Relaxed structures: P3221 SiO2(01-11) on F-43m CdS(110)

3 cells of SiO2(01-11) on 4 of CdS(110), with [11-2-3] along [1-1-2]; the film is strained by −1.1% and −1.8% in the plane and +0.5% along its normal. The learned potential PET-MAD placed the film on the substrate, for up to three pairs of terminations. DFT then relaxed up to 6 Å on each side of the interface, with the rest of the substrate held and the rest of the film rigid, and the same atoms of each slab alone.

The strained slab of P3221 SiO2(01-11) alone (108 O and 54 Si atoms), relaxed in r2SCAN+rVV10:
162
Lattice="4.1451 5.862 0 -12.4352 5.862 0 0 0 33.6" pbc="T T F"
O 0.23 6.39 7.433
O -2.061 8.613 7.429
O -10.044 8.728 7.853
O -2.476 5.745 8.133
O -0.833 3.592 8.191
O 2.878 6.361 8.176
O -7.05 8.238 8.175
O -3.663 3.464 8.256
Si -2.658 7.329 8.321
O -4.31 7.516 8.378
Si 1.253 6.183 8.547
Si 0.804 3.341 8.564
Si -8.673 8.223 8.624
Si -5.208 3.232 8.671
Si -2.277 4.241 8.705
O -11.256 5.474 8.675
Si -5.58 8.336 8.947
O -5.041 9.887 9.017
O -8.865 6.644 9.072
Si -0.049 0.57 9.167
O 1.261 4.671 9.294
O 0.648 1.994 9.433
Si -9.825 5.424 9.363
O -5.708 4.538 9.606
O -1.656 7.813 9.569
O 1.144 7.088 9.922
O -8.566 9.052 10.006
O -2.455 4.241 10.354
O -5.743 7.977 10.529
O 3.827 5.897 10.676
Si -6.044 4.63 11.195
O -10.131 5.548 11.242
O -0.371 3.527 11.542
O -7.676 4.739 11.516
Si 0.887 6.774 11.465
O -3.3 7.37 11.549
Si -8.738 8.702 11.552
Si -1.969 3.61 11.765
O -0.687 6.643 11.844
Si -4.888 7.408 11.785
Si -7.647 11.322 11.848
O -5.506 3.327 11.948
O -10.296 8.699 11.9
O 1.53 5.397 12.035
O -5.396 5.888 11.976
O -8.176 7.253 11.964
O -2.534 2.152 12.194
Si -8.673 5.766 12.234
Si -1.859 7.676 12.225
Si 0.987 3.908 12.277
O -7.841 9.804 12.332
O 0.373 0.538 13.092
O -2.39 4.446 13.092
O -5.153 8.354 13.092
O 0.698 3.695 13.832
O -8.974 5.649 13.832
O -2.066 7.603 13.832
Si 0.172 0.368 14.688
Si -2.591 4.276 14.688
Si -5.354 8.184 14.688
O -6.661 5.012 14.836
O 0.247 6.966 14.836
O -9.425 8.92 14.836
O -4.168 4.267 15.038
O 2.74 6.221 15.038
O -6.931 8.175 15.038
Si 1.426 3.086 15.133
Si -8.246 5.04 15.133
Si -1.337 6.994 15.133
O -1.973 2.891 15.225
O -4.737 6.799 15.225
O -7.5 10.707 15.225
O 0.92 1.583 15.429
O -1.844 5.491 15.429
O -4.607 9.399 15.429
Si -2.503 1.406 15.575
Si -5.266 5.314 15.575
Si -8.03 9.222 15.575
O 1.096 3.981 16.432
O -8.576 5.935 16.432
O -1.667 7.889 16.432
O -5.488 5.183 17.172
O 1.42 7.137 17.172
O -8.251 9.091 17.172
Si 0.895 3.81 18.028
Si -8.777 5.764 18.028
Si -1.868 7.718 18.028
O -0.412 0.638 18.176
O -3.175 4.546 18.176
O -5.938 8.454 18.176
O -0.682 3.801 18.378
O -10.354 5.755 18.378
O -3.445 7.709 18.378
Si -4.76 4.574 18.473
Si 2.149 6.528 18.473
Si -7.523 8.482 18.473
O 1.513 2.425 18.565
O -8.159 4.379 18.565
O -1.25 6.333 18.565
O -5.266 3.071 18.769
O 1.642 5.025 18.769
O -8.029 6.979 18.769
Si -1.78 4.848 18.916
Si -11.452 6.802 18.916
Si -4.543 8.756 18.916
O -2.326 1.56 19.772
O -5.089 5.469 19.772
O -7.853 9.377 19.772
O -2.002 4.717 20.512
O -11.674 6.671 20.512
O -4.765 8.625 20.512
Si -2.538 1.377 21.36
O 0.33 4.007 21.365
Si -5.301 5.285 21.36
O -9.342 5.961 21.365
O -2.434 7.915 21.365
Si -8.064 9.193 21.36
O -6.869 5.305 21.676
O 0.039 7.259 21.676
O -9.632 9.213 21.676
Si -1.222 4.098 21.769
Si -10.894 6.053 21.769
Si -3.986 8.007 21.769
O -4.699 3.898 21.904
O 2.209 5.852 21.904
O -7.463 7.806 21.904
O -1.788 2.597 22.199
Si 1.663 4.348 22.219
Si -8.009 6.302 22.219
O -4.552 6.505 22.199
Si -1.1 8.256 22.219
O -7.315 10.413 22.199
O -1.424 5.06 23.034
O -11.096 7.014 23.034
O -4.188 8.968 23.034
O 1.302 4.167 23.761
O -8.37 6.121 23.761
O -1.461 8.075 23.761
O -0.662 1.01 24.617
O -3.426 4.918 24.617
Si -1.789 4.977 24.604
O -6.048 5.438 24.555
Si -11.461 6.931 24.604
O 0.861 7.392 24.555
O -6.189 8.826 24.617
Si -4.553 8.885 24.604
O -8.811 9.346 24.555
Si -1.835 2.032 24.708
Si -4.598 5.94 24.708
Si -7.361 9.848 24.708
O -1.39 3.485 25.138
O -11.062 5.439 25.138
O -4.153 7.393 25.138
Si 2.065 3.798 25.193
Si -7.607 5.752 25.193
Si -0.698 7.706 25.193
O 1.553 2.244 25.476
O -8.118 4.198 25.476
O -1.21 6.152 25.476
O -4.873 2.893 26.303
O 2.036 4.847 26.303
O -7.636 6.801 26.303
